Crystal record: CdScS2Cl (P2/m)

CdScS2Cl was built from CdGaS2Cl (P2/m; itself a randomly generated crystal) by replacing Ga by Sc.

We optimised the atoms and lattice with plane-wave r2SCAN in VASP, keeping the symmetry. For comparison we relaxed it with LDA (VASP) and the machine-learned potential MACE-MPA-0.

Computing times, on virtual CPUs of a shared server
Method | k-points | One run
r2SCAN (VASP) | 6×7×3 | not given
r2SCAN (GPAW) | 6×7×3 | 2.3 min on 2 CPUs
LDA (VASP) | 6×7×3 | not given
MS2 (GPAW) | 6×7×3 | 2.2 min on 2 CPUs
MACE-MPA-0 | n/a | under 1 s on 1 CPU
One run is the wall time to compute the 5-atom cell from scratch, at fixed geometry with those k-points, plus any analysis of its bands, orbitals and charges, which differs between methods.

A machine-learned potential finds that this structure, once disturbed, distorts and gains at least 136 meV per atom. The formation energy's elemental references include the S8 molecule.

The crystal is monoclinic (P2/m). Its primitive cell in extended XYZ format, in Å:
5
Lattice="4.0912 0 -0.188 0 3.6647 0 -1.5501 0 7.851" pbc="T T T"
S 2.256 1.832 2.415
S 0.285 1.832 5.248
Cl 0 0 0
Sc 1.271 0 3.832
Cd 2.046 1.832 -0.094

Sc has 4 S at 2.52 Å; Cd has 4 Cl at 2.75 and 2 S at 2.52 Å.

At 0 K, LDA finds it unstable against strain.

Property | Method and value
Band gap (eV) | r2SCAN gives 1.58, LDA gives 0.77
Formation energy (eV/atom) | r2SCAN gives −1.352, LDA gives −1.234, MACE-MPA-0 gives −1.155
Volume per atom (Å³) | r2SCAN gives 23.33, LDA gives 21.21, MACE-MPA-0 gives 24.60
Harmonic-mean electron mass (m_e) | r2SCAN gives 0.343, LDA gives 0.264
Harmonic-mean hole mass (m_e) | r2SCAN gives 0.55
Highest TO phonon at Γ (cm⁻¹) | LDA gives 351, MACE-MPA-0 gives 369

In r2SCAN the gap is indirect; the valence edge is mainly S p; the conduction edge is mainly Sc d and Cd s.